Relaxed structures: R-3m Bi(01-12) on Fm-3m Rh2P(111)

3 cells of Bi(01-12) on 5 of Rh2P(111), with [20-2-1] along [1-21]; the film is strained by +3.9% and −3.1% in the plane and +0.3% along its normal. The learned potential PET-MAD placed the film on the substrate, for up to three pairs of terminations. DFT then relaxed up to 6 Å on each side of the interface, with the rest of the substrate held and the rest of the film rigid, and the same atoms of each slab alone.

The interface (Bi24P20Rh40), relaxed in r2SCAN+rVV10:
84
Lattice="0 6.7336 0 -9.7192 -3.3668 0 0 0 35.84" pbc="T T F"
Rh -9.716 -1.126 6.593
Rh -5.828 -1.126 6.593
Rh -7.772 2.241 6.593
Rh -3.885 2.241 6.593
Rh -1.941 5.608 6.593
P -7.773 -0.003 7.316
P -3.886 -0.003 7.316
P -9.717 3.364 7.316
P -5.83 3.364 7.316
P -1.942 3.364 7.316
Rh -7.773 -2.246 8.129
Rh -9.717 1.121 8.129
Rh -5.829 1.121 8.129
Rh -1.942 1.121 8.129
Rh -3.886 4.487 8.129
Rh -7.775 0 9.694
Rh -3.887 0 9.694
Rh 0.001 0 9.694
Rh -5.831 3.366 9.694
Rh -1.943 3.367 9.694
P -7.776 -2.243 10.485
P -5.832 1.124 10.485
P -1.944 1.124 10.485
P -3.888 4.49 10.485
P -0.001 4.49 10.485
Rh -5.832 -1.122 11.268
Rh -7.775 2.244 11.268
Rh -3.888 2.244 11.268
Rh 0 2.244 11.268
Rh -1.944 5.611 11.268
Rh -7.772 -2.255 12.849
Rh -9.71 1.12 12.854
Rh -5.833 1.119 12.853
Rh -1.93 1.124 12.852
Rh -3.893 4.492 12.851
P -9.709 -1.131 13.644
P -5.832 -1.131 13.643
P -3.894 2.25 13.641
P -1.928 5.618 13.642
P -7.771 2.236 13.657
Rh -7.77 -0.02 14.44
Rh -3.872 0.01 14.415
Rh -1.951 3.377 14.415
Rh -9.704 3.358 14.457
Rh -5.838 3.36 14.454
Rh -5.79 -1.116 16.024
Rh -0.028 2.249 16.026
Rh -3.89 2.257 16.037
Rh -1.936 5.627 16.039
Rh -7.771 2.188 16.055
P -3.869 0.014 16.744
P -1.952 3.378 16.738
P -7.769 -0.038 16.79
P -9.701 3.368 16.819
P -5.838 3.37 16.815
Rh -7.768 -2.254 17.526
Rh -5.802 1.109 17.693
Rh -1.962 1.13 17.688
Rh -3.861 4.491 17.684
Rh -0.027 4.477 17.689
Bi -3.986 2.378 19.513
Bi -1.846 5.741 19.514
Bi -7.779 1.543 19.613
Bi -5.111 -0.803 19.708
Bi -0.737 2.585 19.721
Bi -7.791 -2.226 20.281
Bi -7.73 0.246 22.92
Bi -1.212 0.23 22.949
Bi -4.345 -0.13 23.008
Bi -1.148 3.236 23.042
Bi -4.468 3.607 22.97
Bi -7.581 3.264 23.182
Bi -7.598 -0.108 26.269
Bi -1.119 -0.108 26.269
Bi -4.512 0.194 26.305
Bi -4.358 3.258 26.269
Bi -7.752 3.561 26.305
Bi -1.273 3.561 26.305
Bi -7.718 0.158 29.315
Bi -1.239 0.158 29.315
Bi -4.479 3.525 29.315
Bi -4.33 -0.187 29.379
Bi -7.569 3.179 29.379
Bi -1.09 3.179 29.379

The strained slab of R-3m Bi(01-12) alone (Bi24), relaxed in r2SCAN+rVV10:
24
Lattice="0 6.7336 0 -9.7192 -3.3668 0 0 0 23.04" pbc="T T F"
Bi -7.711 0.001 6.72
Bi -1.232 0.001 6.72
Bi -4.471 3.368 6.72
Bi -4.529 0.382 6.787
Bi -7.768 3.748 6.787
Bi -1.289 3.749 6.787
Bi -7.768 0.351 9.79
Bi -1.289 0.351 9.791
Bi -4.528 3.718 9.79
Bi -4.481 0.009 9.859
Bi -7.72 3.376 9.859
Bi -1.24 3.376 9.859
Bi -7.646 -0.039 13.222
Bi -1.167 -0.039 13.222
Bi -4.406 3.328 13.222
Bi -4.56 0.264 13.259
Bi -7.8 3.631 13.259
Bi -1.321 3.631 13.259
Bi -4.377 -0.118 16.332
Bi -7.766 0.227 16.268
Bi -1.287 0.227 16.268
Bi -7.617 3.249 16.332
Bi -1.138 3.249 16.332
Bi -4.527 3.594 16.268
